Relaxed structures from a DFT study of an adlayer of atomic Mo on Mo(111)

They can include metastable forms and reference structures, such as a clean host or a free molecule. Learned potentials proposed many of the starting structures, and made any amorphous part.

A slab (Mo85), relaxed in rev-vdW-DF2 with the first 42 atoms held:
85
Lattice="11.7814 0 0 -5.8907 10.203 0 0 0 25" pbc="T T F"
Mo 9.257 0.486 6
Mo 1.683 1.943 6
Mo 5.891 3.401 6
Mo -1.683 4.859 6
Mo 2.525 6.316 6
Mo 6.732 7.774 6
Mo -0.841 9.231 6
Mo 6.732 0.972 6.909
Mo -0.841 2.429 6.909
Mo 3.366 3.887 6.909
Mo 7.574 5.344 6.909
Mo 0 6.802 6.909
Mo 4.208 8.26 6.909
Mo -3.366 9.717 6.909
Mo 0 0 7.818
Mo 4.208 1.458 7.818
Mo 8.415 2.915 7.818
Mo 0.842 4.373 7.818
Mo 5.049 5.83 7.818
Mo -2.525 7.288 7.818
Mo 1.683 8.745 7.818
Mo 9.257 0.486 8.727
Mo 1.683 1.943 8.727
Mo 5.891 3.401 8.727
Mo -1.683 4.859 8.727
Mo 2.525 6.316 8.727
Mo 6.732 7.774 8.727
Mo -0.841 9.231 8.727
Mo 6.732 0.972 9.636
Mo -0.841 2.429 9.636
Mo 3.366 3.887 9.636
Mo 7.574 5.344 9.636
Mo 0 6.802 9.636
Mo 4.208 8.26 9.636
Mo -3.366 9.717 9.636
Mo 0 0 10.545
Mo 4.208 1.458 10.545
Mo 8.415 2.915 10.545
Mo 0.842 4.373 10.545
Mo 5.049 5.83 10.545
Mo -2.525 7.288 10.545
Mo 1.683 8.745 10.545
Mo -1.683 4.86 11.436
Mo 9.257 0.488 11.466
Mo 1.682 1.945 11.472
Mo 5.89 3.402 11.469
Mo 2.524 6.314 11.465
Mo 6.735 7.776 11.467
Mo -0.839 9.232 11.469
Mo 6.727 0.968 12.405
Mo -0.834 2.415 12.393
Mo 3.37 3.881 12.405
Mo 7.559 5.342 12.388
Mo 0.006 6.808 12.39
Mo 4.207 8.256 12.399
Mo -3.366 9.717 12.405
Mo 11.769 0 13.293
Mo 4.203 1.458 13.289
Mo 8.417 2.92 13.297
Mo 0.829 4.374 13.3
Mo 5.051 5.835 13.293
Mo -2.524 7.277 13.299
Mo 1.68 8.738 13.292
Mo -1.687 4.854 14.179
Mo 9.233 0.483 14.287
Mo 1.691 1.936 14.297
Mo 5.87 3.391 14.295
Mo 2.533 6.302 14.283
Mo 6.735 7.789 14.289
Mo -0.851 9.244 14.295
Mo 6.724 0.964 15.033
Mo 3.366 3.888 15.035
Mo 7.533 5.35 15.049
Mo 4.2 8.257 15.02
Mo -3.375 9.719 15.033
Mo -0.837 2.391 15.054
Mo 0.024 6.825 15.051
Mo 4.2 1.456 15.747
Mo 8.42 2.932 15.795
Mo 0.814 4.381 15.798
Mo 5.044 5.848 15.766
Mo -2.52 7.261 15.797
Mo 1.687 8.736 15.765
Mo 5.874 10.193 15.764
Mo -1.689 4.859 16.586

A slab (Mo88), relaxed in rev-vdW-DF2 with the first 42 atoms held:
88
Lattice="11.7814 0 0 -5.8907 10.203 0 0 0 25" pbc="T T F"
Mo 9.257 0.486 6
Mo 1.683 1.943 6
Mo 5.891 3.401 6
Mo -1.683 4.859 6
Mo 2.525 6.316 6
Mo 6.732 7.774 6
Mo -0.841 9.231 6
Mo 6.732 0.972 6.909
Mo -0.841 2.429 6.909
Mo 3.366 3.887 6.909
Mo 7.574 5.344 6.909
Mo 0 6.802 6.909
Mo 4.208 8.26 6.909
Mo -3.366 9.717 6.909
Mo 0 0 7.818
Mo 4.208 1.458 7.818
Mo 8.415 2.915 7.818
Mo 0.842 4.373 7.818
Mo 5.049 5.83 7.818
Mo -2.525 7.288 7.818
Mo 1.683 8.745 7.818
Mo 9.257 0.486 8.727
Mo 1.683 1.943 8.727
Mo 5.891 3.401 8.727
Mo -1.683 4.859 8.727
Mo 2.525 6.316 8.727
Mo 6.732 7.774 8.727
Mo -0.841 9.231 8.727
Mo 6.732 0.972 9.636
Mo -0.841 2.429 9.636
Mo 3.366 3.887 9.636
Mo 7.574 5.344 9.636
Mo 0 6.802 9.636
Mo 4.208 8.26 9.636
Mo -3.366 9.717 9.636
Mo 0 0 10.545
Mo 4.208 1.458 10.545
Mo 8.415 2.915 10.545
Mo 0.842 4.373 10.545
Mo 5.049 5.83 10.545
Mo -2.525 7.288 10.545
Mo 1.683 8.745 10.545
Mo 9.257 0.487 11.442
Mo -1.681 4.856 11.446
Mo 6.728 7.775 11.447
Mo -0.838 9.234 11.446
Mo 1.688 1.946 11.48
Mo 5.889 3.402 11.481
Mo 2.525 6.313 11.481
Mo 6.722 0.971 12.383
Mo -0.834 2.429 12.383
Mo 3.366 3.884 12.405
Mo 7.562 5.339 12.384
Mo 0.007 6.79 12.386
Mo 4.21 8.247 12.383
Mo -3.364 9.721 12.383
Mo 11.775 0 13.305
Mo 4.212 1.445 13.312
Mo 8.415 2.907 13.305
Mo 0.825 4.372 13.312
Mo 5.054 5.836 13.312
Mo -2.525 7.287 13.283
Mo 1.684 8.745 13.305
Mo 9.255 0.48 14.184
Mo -1.693 4.861 14.187
Mo 6.741 7.771 14.19
Mo -0.852 9.221 14.189
Mo 1.686 1.942 14.302
Mo 5.878 3.404 14.302
Mo 2.517 6.307 14.303
Mo 3.36 3.882 15.037
Mo 6.702 0.98 15.096
Mo -0.819 2.443 15.099
Mo 7.533 5.331 15.11
Mo 0.027 6.775 15.111
Mo 4.21 8.225 15.094
Mo -3.366 9.753 15.112
Mo 4.22 1.438 15.849
Mo 5.054 5.851 15.849
Mo 8.461 2.896 15.868
Mo 0.808 4.372 15.853
Mo -2.524 7.284 15.889
Mo 1.664 8.789 15.873
Mo 5.85 10.163 15.874
Mo 9.258 0.487 16.626
Mo -1.718 4.879 16.639
Mo 6.77 7.784 16.64
Mo -0.852 9.195 16.638

A slab (Mo88), relaxed in rev-vdW-DF2 with the first 42 atoms held:
88
Lattice="11.7814 0 0 -5.8907 10.203 0 0 0 25" pbc="T T F"
Mo 9.257 0.486 6
Mo 1.683 1.943 6
Mo 5.891 3.401 6
Mo -1.683 4.859 6
Mo 2.525 6.316 6
Mo 6.732 7.774 6
Mo -0.841 9.231 6
Mo 6.732 0.972 6.909
Mo -0.841 2.429 6.909
Mo 3.366 3.887 6.909
Mo 7.574 5.344 6.909
Mo 0 6.802 6.909
Mo 4.208 8.26 6.909
Mo -3.366 9.717 6.909
Mo 0 0 7.818
Mo 4.208 1.458 7.818
Mo 8.415 2.915 7.818
Mo 0.842 4.373 7.818
Mo 5.049 5.83 7.818
Mo -2.525 7.288 7.818
Mo 1.683 8.745 7.818
Mo 9.257 0.486 8.727
Mo 1.683 1.943 8.727
Mo 5.891 3.401 8.727
Mo -1.683 4.859 8.727
Mo 2.525 6.316 8.727
Mo 6.732 7.774 8.727
Mo -0.841 9.231 8.727
Mo 6.732 0.972 9.636
Mo -0.841 2.429 9.636
Mo 3.366 3.887 9.636
Mo 7.574 5.344 9.636
Mo 0 6.802 9.636
Mo 4.208 8.26 9.636
Mo -3.366 9.717 9.636
Mo 0 0 10.545
Mo 4.208 1.458 10.545
Mo 8.415 2.915 10.545
Mo 0.842 4.373 10.545
Mo 5.049 5.83 10.545
Mo -2.525 7.288 10.545
Mo 1.683 8.745 10.545
Mo 9.257 0.485 11.443
Mo 5.891 3.406 11.444
Mo -0.844 9.234 11.443
Mo 1.681 1.946 11.471
Mo -1.681 4.859 11.47
Mo 2.525 6.317 11.472
Mo 6.732 7.774 11.477
Mo 6.731 0.968 12.328
Mo -0.829 2.432 12.386
Mo 3.357 3.889 12.386
Mo 7.576 5.357 12.392
Mo -0.001 6.788 12.386
Mo 4.221 8.246 12.393
Mo -3.381 9.711 12.393
Mo 11.775 0.007 13.317
Mo 4.202 1.458 13.299
Mo 8.416 2.914 13.299
Mo 0.838 4.373 13.306
Mo 5.041 5.821 13.318
Mo -2.517 7.285 13.312
Mo 1.679 8.738 13.298
Mo 9.251 0.479 14.172
Mo 5.898 3.399 14.17
Mo -0.85 9.235 14.173
Mo 1.683 1.956 14.27
Mo -1.681 4.851 14.274
Mo 2.511 6.311 14.273
Mo 6.729 7.774 14.279
Mo 6.728 0.966 15.049
Mo -0.81 2.443 15.072
Mo 3.333 3.905 15.071
Mo 7.568 5.373 15.071
Mo -0.007 6.763 15.07
Mo 4.226 8.241 15.071
Mo -3.396 9.703 15.071
Mo 11.761 0.014 15.83
Mo 0.835 4.374 15.824
Mo 5.042 5.815 15.827
Mo -2.512 7.295 15.828
Mo 4.192 1.468 15.887
Mo 8.431 2.915 15.889
Mo 1.667 8.727 15.887
Mo 9.142 0.517 16.669
Mo 5.927 3.285 16.671
Mo -0.773 9.306 16.669
Mo 6.731 0.976 17.544

A slab (Mo91), relaxed in rev-vdW-DF2 with the first 42 atoms held:
91
Lattice="11.7814 0 0 -5.8907 10.203 0 0 0 25" pbc="T T F"
Mo 9.257 0.486 6
Mo 1.683 1.943 6
Mo 5.891 3.401 6
Mo -1.683 4.859 6
Mo 2.525 6.316 6
Mo 6.732 7.774 6
Mo -0.841 9.231 6
Mo 6.732 0.972 6.909
Mo -0.841 2.429 6.909
Mo 3.366 3.887 6.909
Mo 7.574 5.344 6.909
Mo 0 6.802 6.909
Mo 4.208 8.26 6.909
Mo -3.366 9.717 6.909
Mo 0 0 7.818
Mo 4.208 1.458 7.818
Mo 8.415 2.915 7.818
Mo 0.842 4.373 7.818
Mo 5.049 5.83 7.818
Mo -2.525 7.288 7.818
Mo 1.683 8.745 7.818
Mo 9.257 0.486 8.727
Mo 1.683 1.943 8.727
Mo 5.891 3.401 8.727
Mo -1.683 4.859 8.727
Mo 2.525 6.316 8.727
Mo 6.732 7.774 8.727
Mo -0.841 9.231 8.727
Mo 6.732 0.972 9.636
Mo -0.841 2.429 9.636
Mo 3.366 3.887 9.636
Mo 7.574 5.344 9.636
Mo 0 6.802 9.636
Mo 4.208 8.26 9.636
Mo -3.366 9.717 9.636
Mo 0 0 10.545
Mo 4.208 1.458 10.545
Mo 8.415 2.915 10.545
Mo 0.842 4.373 10.545
Mo 5.049 5.83 10.545
Mo -2.525 7.288 10.545
Mo 1.683 8.745 10.545
Mo 9.258 0.484 11.463
Mo 1.684 1.941 11.463
Mo 5.891 3.399 11.463
Mo -1.682 4.856 11.463
Mo 2.525 6.314 11.463
Mo 6.733 7.772 11.463
Mo -0.841 9.229 11.463
Mo 6.733 0.965 12.377
Mo -0.841 2.422 12.377
Mo 3.367 3.88 12.377
Mo 7.574 5.338 12.377
Mo 0.001 6.795 12.377
Mo 4.208 8.253 12.377
Mo -3.365 9.71 12.377
Mo 4.207 1.452 13.321
Mo 8.414 2.909 13.32
Mo 0.84 4.367 13.321
Mo 5.048 5.824 13.321
Mo -2.526 7.282 13.321
Mo 1.682 8.74 13.321
Mo 5.89 10.197 13.321
Mo 9.254 0.48 14.194
Mo 1.68 1.937 14.194
Mo 5.888 3.395 14.194
Mo -1.686 4.852 14.194
Mo 2.522 6.31 14.194
Mo 6.729 7.768 14.194
Mo -0.844 9.225 14.194
Mo 6.73 0.965 15.219
Mo -0.844 2.422 15.219
Mo 3.364 3.879 15.218
Mo 7.571 5.337 15.219
Mo -0.003 6.795 15.218
Mo 4.205 8.252 15.218
Mo -3.368 9.71 15.219
Mo 4.203 1.449 15.939
Mo 8.411 2.907 15.939
Mo 0.837 4.364 15.938
Mo 5.045 5.822 15.938
Mo -2.529 7.28 15.938
Mo 1.679 8.737 15.938
Mo 5.886 10.195 15.939
Mo 9.255 0.48 16.662
Mo 1.682 1.938 16.662
Mo 5.889 3.396 16.662
Mo -1.684 4.853 16.662
Mo 2.523 6.311 16.662
Mo 6.731 7.768 16.662
Mo -0.843 9.226 16.662

A slab (Mo91), relaxed in rev-vdW-DF2 with the first 42 atoms held:
91
Lattice="11.7814 0 0 -5.8907 10.203 0 0 0 25" pbc="T T F"
Mo 9.257 0.486 6
Mo 1.683 1.943 6
Mo 5.891 3.401 6
Mo -1.683 4.859 6
Mo 2.525 6.316 6
Mo 6.732 7.774 6
Mo -0.841 9.231 6
Mo 6.732 0.972 6.909
Mo -0.841 2.429 6.909
Mo 3.366 3.887 6.909
Mo 7.574 5.344 6.909
Mo 0 6.802 6.909
Mo 4.208 8.26 6.909
Mo -3.366 9.717 6.909
Mo 0 0 7.818
Mo 4.208 1.458 7.818
Mo 8.415 2.915 7.818
Mo 0.842 4.373 7.818
Mo 5.049 5.83 7.818
Mo -2.525 7.288 7.818
Mo 1.683 8.745 7.818
Mo 9.257 0.486 8.727
Mo 1.683 1.943 8.727
Mo 5.891 3.401 8.727
Mo -1.683 4.859 8.727
Mo 2.525 6.316 8.727
Mo 6.732 7.774 8.727
Mo -0.841 9.231 8.727
Mo 6.732 0.972 9.636
Mo -0.841 2.429 9.636
Mo 3.366 3.887 9.636
Mo 7.574 5.344 9.636
Mo 0 6.802 9.636
Mo 4.208 8.26 9.636
Mo -3.366 9.717 9.636
Mo 0 0 10.545
Mo 4.208 1.458 10.545
Mo 8.415 2.915 10.545
Mo 0.842 4.373 10.545
Mo 5.049 5.83 10.545
Mo -2.525 7.288 10.545
Mo 1.683 8.745 10.545
Mo 9.252 0.486 11.454
Mo 1.684 1.948 11.455
Mo 5.891 3.406 11.452
Mo -1.679 4.857 11.454
Mo 2.526 6.315 11.488
Mo 6.731 7.773 11.454
Mo -0.837 9.229 11.454
Mo -3.367 9.714 12.333
Mo 6.733 0.961 12.379
Mo -0.835 2.427 12.379
Mo 3.365 3.889 12.386
Mo 7.568 5.339 12.378
Mo 0.006 6.796 12.389
Mo 4.201 8.25 12.387
Mo 11.77 0.004 13.297
Mo 4.218 1.461 13.3
Mo 8.414 2.913 13.308
Mo 0.835 4.373 13.323
Mo 5.049 5.821 13.322
Mo -2.523 7.272 13.299
Mo 1.685 8.745 13.322
Mo 9.262 0.484 14.198
Mo 1.691 1.929 14.197
Mo 5.882 3.388 14.198
Mo -1.693 4.86 14.198
Mo 6.734 7.784 14.195
Mo -0.863 9.226 14.198
Mo 2.522 6.314 14.308
Mo 3.345 3.911 15.142
Mo 0.035 6.798 15.14
Mo 4.188 8.229 15.137
Mo -3.369 9.713 15.072
Mo 6.747 0.933 15.167
Mo -0.823 2.452 15.169
Mo 7.534 5.351 15.17
Mo 8.409 2.908 15.915
Mo 0.815 4.354 15.907
Mo 5.072 5.82 15.905
Mo 1.665 8.768 15.908
Mo 11.729 0.004 15.954
Mo 4.237 1.488 15.955
Mo -2.51 7.239 15.954
Mo 9.279 0.494 16.67
Mo 1.702 1.899 16.717
Mo 5.886 3.377 16.669
Mo -1.703 4.872 16.67
Mo 6.753 7.802 16.718
Mo -0.89 9.238 16.721
Mo -3.37 9.718 17.481

A slab (Mo91), relaxed in rev-vdW-DF2 with the first 42 atoms held:
91
Lattice="11.7814 0 0 -5.8907 10.203 0 0 0 25" pbc="T T F"
Mo 9.257 0.486 6
Mo 1.683 1.943 6
Mo 5.891 3.401 6
Mo -1.683 4.859 6
Mo 2.525 6.316 6
Mo 6.732 7.774 6
Mo -0.841 9.231 6
Mo 6.732 0.972 6.909
Mo -0.841 2.429 6.909
Mo 3.366 3.887 6.909
Mo 7.574 5.344 6.909
Mo 0 6.802 6.909
Mo 4.208 8.26 6.909
Mo -3.366 9.717 6.909
Mo 0 0 7.818
Mo 4.208 1.458 7.818
Mo 8.415 2.915 7.818
Mo 0.842 4.373 7.818
Mo 5.049 5.83 7.818
Mo -2.525 7.288 7.818
Mo 1.683 8.745 7.818
Mo 9.257 0.486 8.727
Mo 1.683 1.943 8.727
Mo 5.891 3.401 8.727
Mo -1.683 4.859 8.727
Mo 2.525 6.316 8.727
Mo 6.732 7.774 8.727
Mo -0.841 9.231 8.727
Mo 6.732 0.972 9.636
Mo -0.841 2.429 9.636
Mo 3.366 3.887 9.636
Mo 7.574 5.344 9.636
Mo 0 6.802 9.636
Mo 4.208 8.26 9.636
Mo -3.366 9.717 9.636
Mo 0 0 10.545
Mo 4.208 1.458 10.545
Mo 8.415 2.915 10.545
Mo 0.842 4.373 10.545
Mo 5.049 5.83 10.545
Mo -2.525 7.288 10.545
Mo 1.683 8.745 10.545
Mo 9.259 0.48 11.454
Mo 1.68 1.942 11.456
Mo 5.891 3.404 11.456
Mo -1.685 4.864 11.455
Mo 2.529 6.318 11.455
Mo 6.736 7.769 11.492
Mo -0.847 9.229 11.455
Mo -0.843 2.421 12.336
Mo 6.729 0.968 12.378
Mo 3.369 3.885 12.375
Mo 7.575 5.346 12.384
Mo -0.004 6.8 12.379
Mo 4.214 8.253 12.384
Mo -3.373 9.704 12.389
Mo 4.207 1.456 13.309
Mo 8.41 2.909 13.296
Mo 0.846 4.382 13.307
Mo 5.044 5.823 13.323
Mo -2.52 7.284 13.329
Mo 1.672 8.742 13.309
Mo 5.894 10.193 13.305
Mo 9.25 0.485 14.194
Mo 1.676 1.944 14.195
Mo 5.899 3.398 14.193
Mo -1.686 4.839 14.197
Mo 2.521 6.313 14.196
Mo -0.847 9.235 14.194
Mo 6.71 7.763 14.314
Mo -0.836 2.411 15.087
Mo 7.576 5.37 15.138
Mo 4.209 8.256 15.139
Mo -3.374 9.687 15.141
Mo 6.716 0.96 15.188
Mo 3.388 3.883 15.174
Mo -0.03 6.814 15.181
Mo 4.202 1.447 15.927
Mo 5.022 5.783 15.902
Mo -2.504 7.276 15.915
Mo 1.677 8.732 15.925
Mo 5.882 10.195 15.905
Mo 8.365 2.92 15.953
Mo 0.871 4.397 15.958
Mo 9.272 0.496 16.705
Mo 1.66 1.931 16.697
Mo 5.914 3.409 16.68
Mo -1.665 4.798 16.717
Mo 2.518 6.331 16.673
Mo -0.858 9.252 16.664
Mo -0.856 2.466 17.495

A slab (Mo93), relaxed in rev-vdW-DF2 with the first 42 atoms held:
93
Lattice="11.7814 0 0 -5.8907 10.203 0 0 0 25" pbc="T T F"
Mo 9.257 0.486 6
Mo 1.683 1.943 6
Mo 5.891 3.401 6
Mo -1.683 4.859 6
Mo 2.525 6.316 6
Mo 6.732 7.774 6
Mo -0.841 9.231 6
Mo 6.732 0.972 6.909
Mo -0.841 2.429 6.909
Mo 3.366 3.887 6.909
Mo 7.574 5.344 6.909
Mo 0 6.802 6.909
Mo 4.208 8.26 6.909
Mo -3.366 9.717 6.909
Mo 0 0 7.818
Mo 4.208 1.458 7.818
Mo 8.415 2.915 7.818
Mo 0.842 4.373 7.818
Mo 5.049 5.83 7.818
Mo -2.525 7.288 7.818
Mo 1.683 8.745 7.818
Mo 9.257 0.486 8.727
Mo 1.683 1.943 8.727
Mo 5.891 3.401 8.727
Mo -1.683 4.859 8.727
Mo 2.525 6.316 8.727
Mo 6.732 7.774 8.727
Mo -0.841 9.231 8.727
Mo 6.732 0.972 9.636
Mo -0.841 2.429 9.636
Mo 3.366 3.887 9.636
Mo 7.574 5.344 9.636
Mo 0 6.802 9.636
Mo 4.208 8.26 9.636
Mo -3.366 9.717 9.636
Mo 0 0 10.545
Mo 4.208 1.458 10.545
Mo 8.415 2.915 10.545
Mo 0.842 4.373 10.545
Mo 5.049 5.83 10.545
Mo -2.525 7.288 10.545
Mo 1.683 8.745 10.545
Mo 9.256 0.486 11.458
Mo 1.682 1.947 11.455
Mo 5.891 3.404 11.459
Mo -1.684 4.858 11.46
Mo 2.524 6.317 11.459
Mo 6.734 7.771 11.457
Mo -0.839 9.229 11.458
Mo -0.843 2.426 12.341
Mo -3.368 9.709 12.347
Mo 6.73 0.965 12.38
Mo 3.369 3.88 12.38
Mo 7.577 5.339 12.38
Mo 0.003 6.796 12.386
Mo 4.206 8.255 12.38
Mo 4.217 1.46 13.305
Mo 8.403 2.913 13.304
Mo 0.847 4.385 13.313
Mo 5.043 5.827 13.312
Mo -2.52 7.278 13.306
Mo 1.68 8.739 13.32
Mo 5.887 10.195 13.298
Mo 9.262 0.496 14.205
Mo 1.676 1.938 14.196
Mo 5.893 3.395 14.198
Mo -1.688 4.847 14.207
Mo 2.524 6.304 14.195
Mo 6.727 7.773 14.201
Mo -0.858 9.235 14.206
Mo -0.836 2.436 15.097
Mo -3.36 9.713 15.101
Mo 6.732 0.955 15.196
Mo 3.372 3.879 15.2
Mo 7.569 5.351 15.198
Mo 0.008 6.813 15.209
Mo 4.177 8.253 15.204
Mo 5.037 5.808 15.932
Mo 1.682 8.738 15.947
Mo 4.254 1.486 15.976
Mo 8.376 2.922 15.963
Mo 0.859 4.419 15.976
Mo -2.526 7.265 15.962
Mo 5.857 10.161 15.991
Mo 9.27 0.507 16.736
Mo 5.899 3.405 16.712
Mo -1.685 4.828 16.734
Mo 2.534 6.313 16.692
Mo 6.722 7.781 16.726
Mo -0.878 9.244 16.732
Mo 1.661 1.907 16.757
Mo -0.82 2.418 17.507
Mo -3.367 9.736 17.511

A slab (Mo93), relaxed in rev-vdW-DF2 with the first 42 atoms held:
93
Lattice="11.7814 0 0 -5.8907 10.203 0 0 0 25" pbc="T T F"
Mo 9.257 0.486 6
Mo 1.683 1.943 6
Mo 5.891 3.401 6
Mo -1.683 4.859 6
Mo 2.525 6.316 6
Mo 6.732 7.774 6
Mo -0.841 9.231 6
Mo 6.732 0.972 6.909
Mo -0.841 2.429 6.909
Mo 3.366 3.887 6.909
Mo 7.574 5.344 6.909
Mo 0 6.802 6.909
Mo 4.208 8.26 6.909
Mo -3.366 9.717 6.909
Mo 0 0 7.818
Mo 4.208 1.458 7.818
Mo 8.415 2.915 7.818
Mo 0.842 4.373 7.818
Mo 5.049 5.83 7.818
Mo -2.525 7.288 7.818
Mo 1.683 8.745 7.818
Mo 9.257 0.486 8.727
Mo 1.683 1.943 8.727
Mo 5.891 3.401 8.727
Mo -1.683 4.859 8.727
Mo 2.525 6.316 8.727
Mo 6.732 7.774 8.727
Mo -0.841 9.231 8.727
Mo 6.732 0.972 9.636
Mo -0.841 2.429 9.636
Mo 3.366 3.887 9.636
Mo 7.574 5.344 9.636
Mo 0 6.802 9.636
Mo 4.208 8.26 9.636
Mo -3.366 9.717 9.636
Mo 0 0 10.545
Mo 4.208 1.458 10.545
Mo 8.415 2.915 10.545
Mo 0.842 4.373 10.545
Mo 5.049 5.83 10.545
Mo -2.525 7.288 10.545
Mo 1.683 8.745 10.545
Mo 9.255 0.481 11.486
Mo 1.675 1.943 11.454
Mo 5.891 3.4 11.451
Mo -1.687 4.857 11.451
Mo 2.52 6.321 11.454
Mo 6.73 7.777 11.453
Mo -0.835 9.229 11.452
Mo 3.364 3.888 12.34
Mo 7.575 5.338 12.339
Mo -3.368 9.713 12.341
Mo 6.736 0.964 12.389
Mo -0.85 2.417 12.39
Mo 0.004 6.797 12.379
Mo 4.204 8.262 12.391
Mo 4.203 1.448 13.293
Mo 8.418 2.901 13.307
Mo 0.83 4.375 13.302
Mo 5.042 5.83 13.296
Mo -2.519 7.284 13.3
Mo 1.681 8.743 13.333
Mo 5.88 10.196 13.311
Mo 1.688 1.942 14.185
Mo 5.875 3.4 14.187
Mo -1.696 4.858 14.195
Mo 2.528 6.302 14.197
Mo 6.733 7.76 14.186
Mo -0.856 9.228 14.197
Mo 9.247 0.498 14.301
Mo 3.347 3.882 15.088
Mo 7.568 5.318 15.095
Mo -3.394 9.72 15.093
Mo 6.747 0.961 15.163
Mo -0.851 2.396 15.153
Mo 0.02 6.802 15.181
Mo 4.191 8.291 15.164
Mo 8.408 2.922 15.91
Mo 1.657 8.729 15.913
Mo 5.867 10.201 15.919
Mo 4.231 1.434 15.984
Mo 0.796 4.386 15.961
Mo 5.003 5.848 15.985
Mo -2.491 7.268 15.987
Mo -1.709 4.855 16.725
Mo 2.54 6.28 16.734
Mo 6.78 7.746 16.748
Mo -0.888 9.238 16.74
Mo 1.743 1.928 16.765
Mo 5.861 3.448 16.767
Mo 3.348 3.857 17.53
Mo 7.529 5.381 17.529
Mo -3.354 9.72 17.537

A slab (Mo95), relaxed in rev-vdW-DF2 with the first 42 atoms held:
95
Lattice="11.7814 0 0 -5.8907 10.203 0 0 0 25" pbc="T T F"
Mo 9.257 0.486 6
Mo 1.683 1.943 6
Mo 5.891 3.401 6
Mo -1.683 4.859 6
Mo 2.525 6.316 6
Mo 6.732 7.774 6
Mo -0.841 9.231 6
Mo 6.732 0.972 6.909
Mo -0.841 2.429 6.909
Mo 3.366 3.887 6.909
Mo 7.574 5.344 6.909
Mo 0 6.802 6.909
Mo 4.208 8.26 6.909
Mo -3.366 9.717 6.909
Mo 0 0 7.818
Mo 4.208 1.458 7.818
Mo 8.415 2.915 7.818
Mo 0.842 4.373 7.818
Mo 5.049 5.83 7.818
Mo -2.525 7.288 7.818
Mo 1.683 8.745 7.818
Mo 9.257 0.486 8.727
Mo 1.683 1.943 8.727
Mo 5.891 3.401 8.727
Mo -1.683 4.859 8.727
Mo 2.525 6.316 8.727
Mo 6.732 7.774 8.727
Mo -0.841 9.231 8.727
Mo 6.732 0.972 9.636
Mo -0.841 2.429 9.636
Mo 3.366 3.887 9.636
Mo 7.574 5.344 9.636
Mo 0 6.802 9.636
Mo 4.208 8.26 9.636
Mo -3.366 9.717 9.636
Mo 0 0 10.545
Mo 4.208 1.458 10.545
Mo 8.415 2.915 10.545
Mo 0.842 4.373 10.545
Mo 5.049 5.83 10.545
Mo -2.525 7.288 10.545
Mo 1.683 8.745 10.545
Mo 9.241 0.487 11.453
Mo 1.692 1.953 11.454
Mo 5.89 3.4 11.457
Mo -1.683 4.856 11.46
Mo 2.524 6.319 11.459
Mo 6.739 7.756 11.453
Mo -0.846 9.229 11.459
Mo 6.729 0.966 12.381
Mo -0.841 2.428 12.35
Mo 3.369 3.882 12.382
Mo 7.574 5.336 12.382
Mo 0 6.796 12.387
Mo 4.205 8.256 12.351
Mo -3.366 9.71 12.351
Mo 5.887 10.199 13.233
Mo 4.218 1.461 13.304
Mo 8.404 2.915 13.303
Mo 0.845 4.387 13.309
Mo 5.048 5.813 13.303
Mo -2.514 7.269 13.31
Mo 1.663 8.739 13.309
Mo 9.251 0.482 14.196
Mo 1.68 1.937 14.196
Mo 5.886 3.395 14.206
Mo -1.69 4.843 14.218
Mo 2.532 6.311 14.214
Mo 6.726 7.764 14.194
Mo -0.851 9.233 14.218
Mo -0.833 2.424 15.081
Mo 4.201 8.26 15.083
Mo -3.373 9.706 15.082
Mo 6.735 0.979 15.189
Mo 3.37 3.875 15.191
Mo 7.563 5.339 15.191
Mo 0 6.8 15.193
Mo 5.885 10.194 15.946
Mo 4.244 1.47 15.981
Mo 8.377 2.934 15.981
Mo 0.837 4.402 15.977
Mo 5.041 5.78 15.979
Mo -2.505 7.261 15.979
Mo 1.646 8.726 15.98
Mo 5.884 3.396 16.741
Mo -1.687 4.842 16.743
Mo 2.536 6.321 16.747
Mo -0.861 9.24 16.748
Mo 9.247 0.497 16.8
Mo 1.702 1.939 16.804
Mo 6.713 7.752 16.803
Mo -0.803 2.304 17.573
Mo 4.28 8.333 17.571
Mo -3.494 9.745 17.569
Mo 11.778 0.002 18.462
